Relaxed point defects in TiV2Tc3 (Cmmm)

Each is one defect in a periodic cell, named by the atoms that it adds and removes. Nearby atoms may have rearranged, and its site needn't be the most stable one. Unless it was free, the lattice is the bulk crystal's, which may come from another functional.

One Ti vacancy (Tc36Ti11V24), relaxed in r2SCAN:
71
Lattice="6.4453 -6.4335 -6.0595 -6.4453 -6.4335 -6.0595 -6.4453 6.4335 -6.0595" pbc="T T T"
V -8.591 -4.289 -15.159
V -4.3 -4.289 -15.159
Tc -2.149 -8.628 -13.636
Tc -4.299 -6.433 -13.644
Tc -6.445 -4.244 -13.638
Tc -2.149 -4.239 -13.636
Tc -8.597 -2.194 -13.635
Tc -4.293 -2.194 -13.635
V -2.11 -10.737 -12.119
Ti -2.147 -6.433 -12.119
V -8.603 -4.272 -12.119
V -4.288 -4.272 -12.119
V -6.445 -2.147 -12.119
V -2.11 -2.13 -12.119
Tc 0 -10.681 -10.623
Tc -2.149 -8.628 -10.602
Tc -4.299 -6.433 -10.594
Tc 0 -6.433 -10.604
Tc -6.445 -4.244 -10.6
Tc -2.149 -4.239 -10.602
Tc -8.597 -2.194 -10.603
Tc -4.293 -2.194 -10.603
Tc 0 -2.186 -10.623
Tc -10.77 0 -10.641
Tc -6.445 0 -10.608
Tc -2.121 0 -10.641
V 0 -8.594 -9.097
Ti -2.145 -6.433 -9.083
Ti 2.145 -6.433 -9.083
V -8.591 -4.289 -9.079
V -4.3 -4.289 -9.079
V 0 -4.273 -9.097
V -6.445 -2.16 -9.082
V -2.146 -2.145 -9.099
V 2.146 -2.145 -9.099
Ti -8.59 0 -9.095
Ti -4.3 0 -9.095
Ti 0 0 -9.131
V -6.445 2.16 -9.082
Tc 0 -6.433 -7.571
Tc -6.445 -4.248 -7.556
Tc -2.152 -4.239 -7.576
Tc 2.152 -4.239 -7.576
Tc -4.296 -2.194 -7.576
Tc 0 -2.189 -7.579
Tc -6.445 0 -7.574
Tc -2.146 0 -7.584
Tc -4.296 2.194 -7.576
Tc -6.445 4.248 -7.556
Tc -4.324 -6.433 -7.537
Tc 4.324 -6.433 -7.537
Ti -2.161 -6.433 -6.06
Ti 2.161 -6.433 -6.06
V -4.336 -4.303 -6.06
V 0 -4.286 -6.06
V -6.445 -2.158 -6.06
V -2.158 -2.161 -6.06
V 2.158 -2.161 -6.06
Ti -4.299 0 -6.06
Ti 0 0 -6.06
V -6.445 2.158 -6.06
V -4.336 4.303 -6.06
Tc -2.152 -4.239 -4.543
Tc 2.152 -4.239 -4.543
Tc -4.296 -2.194 -4.543
Tc 0 -2.189 -4.54
Tc -2.146 0 -4.535
Tc -4.296 2.194 -4.543
V -2.146 -2.145 -3.02
V 2.146 -2.145 -3.02
Ti 0 0 -2.988

One V vacancy (Tc36Ti12V23), relaxed in r2SCAN:
71
Lattice="6.4453 -6.4335 -6.0595 -6.4453 -6.4335 -6.0595 -6.4453 6.4335 -6.0595" pbc="T T T"
V -4.293 -4.29 -15.154
Tc -2.132 -8.635 -13.63
Tc -4.273 -6.443 -13.636
Tc -6.445 -4.252 -13.646
Tc -2.139 -4.234 -13.634
Tc -8.592 -2.2 -13.634
Tc -4.298 -2.2 -13.634
Ti -2.114 -6.427 -12.143
V -8.594 -4.286 -12.119
V -4.296 -4.286 -12.119
V -6.445 -2.164 -12.126
V -2.148 -2.147 -12.115
Ti -8.591 -0.006 -12.112
Ti -4.3 -0.006 -12.112
Tc 0 -10.661 -10.619
Tc -2.164 -8.63 -10.599
Tc -4.291 -6.436 -10.611
Tc 0 -6.441 -10.633
Tc -6.445 -4.242 -10.609
Tc -2.141 -4.249 -10.612
Tc -8.593 -2.196 -10.592
Tc -4.297 -2.196 -10.592
Tc 0 -2.198 -10.608
Tc -10.739 0.003 -10.599
Tc -6.445 -0.009 -10.594
Tc -2.151 0.003 -10.599
V 0 -8.595 -9.072
Ti -2.151 -6.436 -9.094
Ti 2.151 -6.436 -9.094
V -4.294 -4.299 -9.1
V 0 -4.276 -9.083
V -6.445 -2.163 -9.101
V -2.151 -2.155 -9.093
V 2.151 -2.155 -9.093
Ti -8.541 -0.003 -9.062
Ti -4.35 -0.003 -9.062
Ti 0 -0.014 -9.084
V -6.445 2.143 -9.07
V -2.152 2.143 -9.094
Tc -4.296 -6.436 -7.575
Tc 0 -6.432 -7.582
Tc 4.296 -6.436 -7.575
Tc -6.445 -4.263 -7.594
Tc -2.153 -4.237 -7.576
Tc 2.153 -4.237 -7.576
Tc -4.314 -2.201 -7.57
Tc 0 -2.193 -7.576
Tc -2.172 -0.009 -7.577
Tc -4.306 2.2 -7.574
Tc -6.445 4.235 -7.574
V -4.279 -4.303 -6.058
V 0 -4.279 -6.058
V 4.279 -4.303 -6.058
V -2.148 -2.152 -6.058
V 2.148 -2.152 -6.058
Tc -6.445 -2.114 -6.096
Ti -4.331 0.007 -6.083
Ti 0 -0.005 -6.064
V -6.445 2.149 -6.069
V -4.297 4.286 -6.056
Tc -2.154 -0.003 -4.552
Tc -4.305 2.185 -4.552
Tc -2.144 -4.249 -4.538
Tc 2.144 -4.249 -4.538
Tc -4.281 -2.196 -4.539
Tc 0 -2.201 -4.542
V -2.149 -2.15 -3.034
V 2.149 -2.15 -3.034
Ti 0 -0.011 -3.034
V -2.151 2.135 -3.041
Ti 0 0.001 -0.004

One Tc vacancy (Tc35Ti12V24), relaxed in r2SCAN:
71
Lattice="6.4453 -6.4335 -6.0595 -6.4453 -6.4335 -6.0595 -6.4453 6.4335 -6.0595" pbc="T T T"
Ti -6.385 -6.433 -15.18
V -4.297 -4.282 -15.163
V -8.588 -4.287 -15.147
Tc -2.153 -8.625 -13.643
Tc -4.297 -6.433 -13.644
Tc -6.441 -4.242 -13.643
Tc -2.153 -4.242 -13.643
Tc -8.598 -2.191 -13.625
Tc -4.297 -2.195 -13.638
V -2.143 -10.72 -12.12
Ti -6.442 -6.433 -12.127
Ti -2.152 -6.433 -12.127
V -8.59 -4.291 -12.124
V -4.297 -4.272 -12.117
V -6.451 -2.147 -12.12
V -2.143 -2.147 -12.12
Ti -12.83 0 -12.088
Ti -8.654 0 -12.088
Ti -4.297 0 -12.116
Tc 0.009 -10.66 -10.604
Tc -2.149 -8.63 -10.604
Tc -4.297 -6.433 -10.604
Tc -0.003 -6.433 -10.604
Tc -6.444 -4.237 -10.604
Tc -2.149 -4.237 -10.604
Tc -8.602 -2.207 -10.604
Tc -4.297 -2.187 -10.604
Tc 0.009 -2.207 -10.604
Tc -6.471 0 -10.604
Tc -2.123 0 -10.604
V -0.004 -8.576 -9.084
Ti -6.442 -6.433 -9.081
Ti -2.152 -6.433 -9.081
Ti 2.148 -6.433 -9.09
V -8.59 -4.291 -9.084
V -4.297 -4.272 -9.091
V -0.004 -4.291 -9.084
V 2.148 -2.151 -9.104
V -6.451 -2.147 -9.088
V -2.143 -2.147 -9.088
Ti -8.654 0 -9.12
Ti -4.297 0 -9.092
V -6.451 2.147 -9.088
Tc -4.297 -6.433 -7.564
Tc -0.009 -6.433 -7.566
Tc 4.306 -6.433 -7.566
Tc -6.441 -4.242 -7.566
Tc -2.153 -4.242 -7.566
Tc 2.148 -4.238 -7.579
Tc -4.297 -2.195 -7.57
Tc 0.004 -2.191 -7.583
Tc -6.454 0 -7.582
Tc -2.14 0 -7.582
Tc -4.297 2.195 -7.57
Tc -6.441 4.242 -7.566
V -0.005 -4.287 -6.061
V 2.148 -2.161 -6.057
V -6.449 -2.142 -6.065
V -2.145 -2.142 -6.065
Ti -4.297 0 -6.058
V -6.449 2.142 -6.065
V -4.297 -4.282 -6.045
V -4.297 4.282 -6.045
Tc -2.157 -4.227 -4.545
Tc 2.148 -4.246 -4.545
Tc -4.297 -2.193 -4.545
Tc 0.001 -2.196 -4.545
Tc -2.145 0 -4.545
Tc -4.297 2.193 -4.545
V 2.148 -2.161 -3.032
V -2.145 -2.142 -3.024
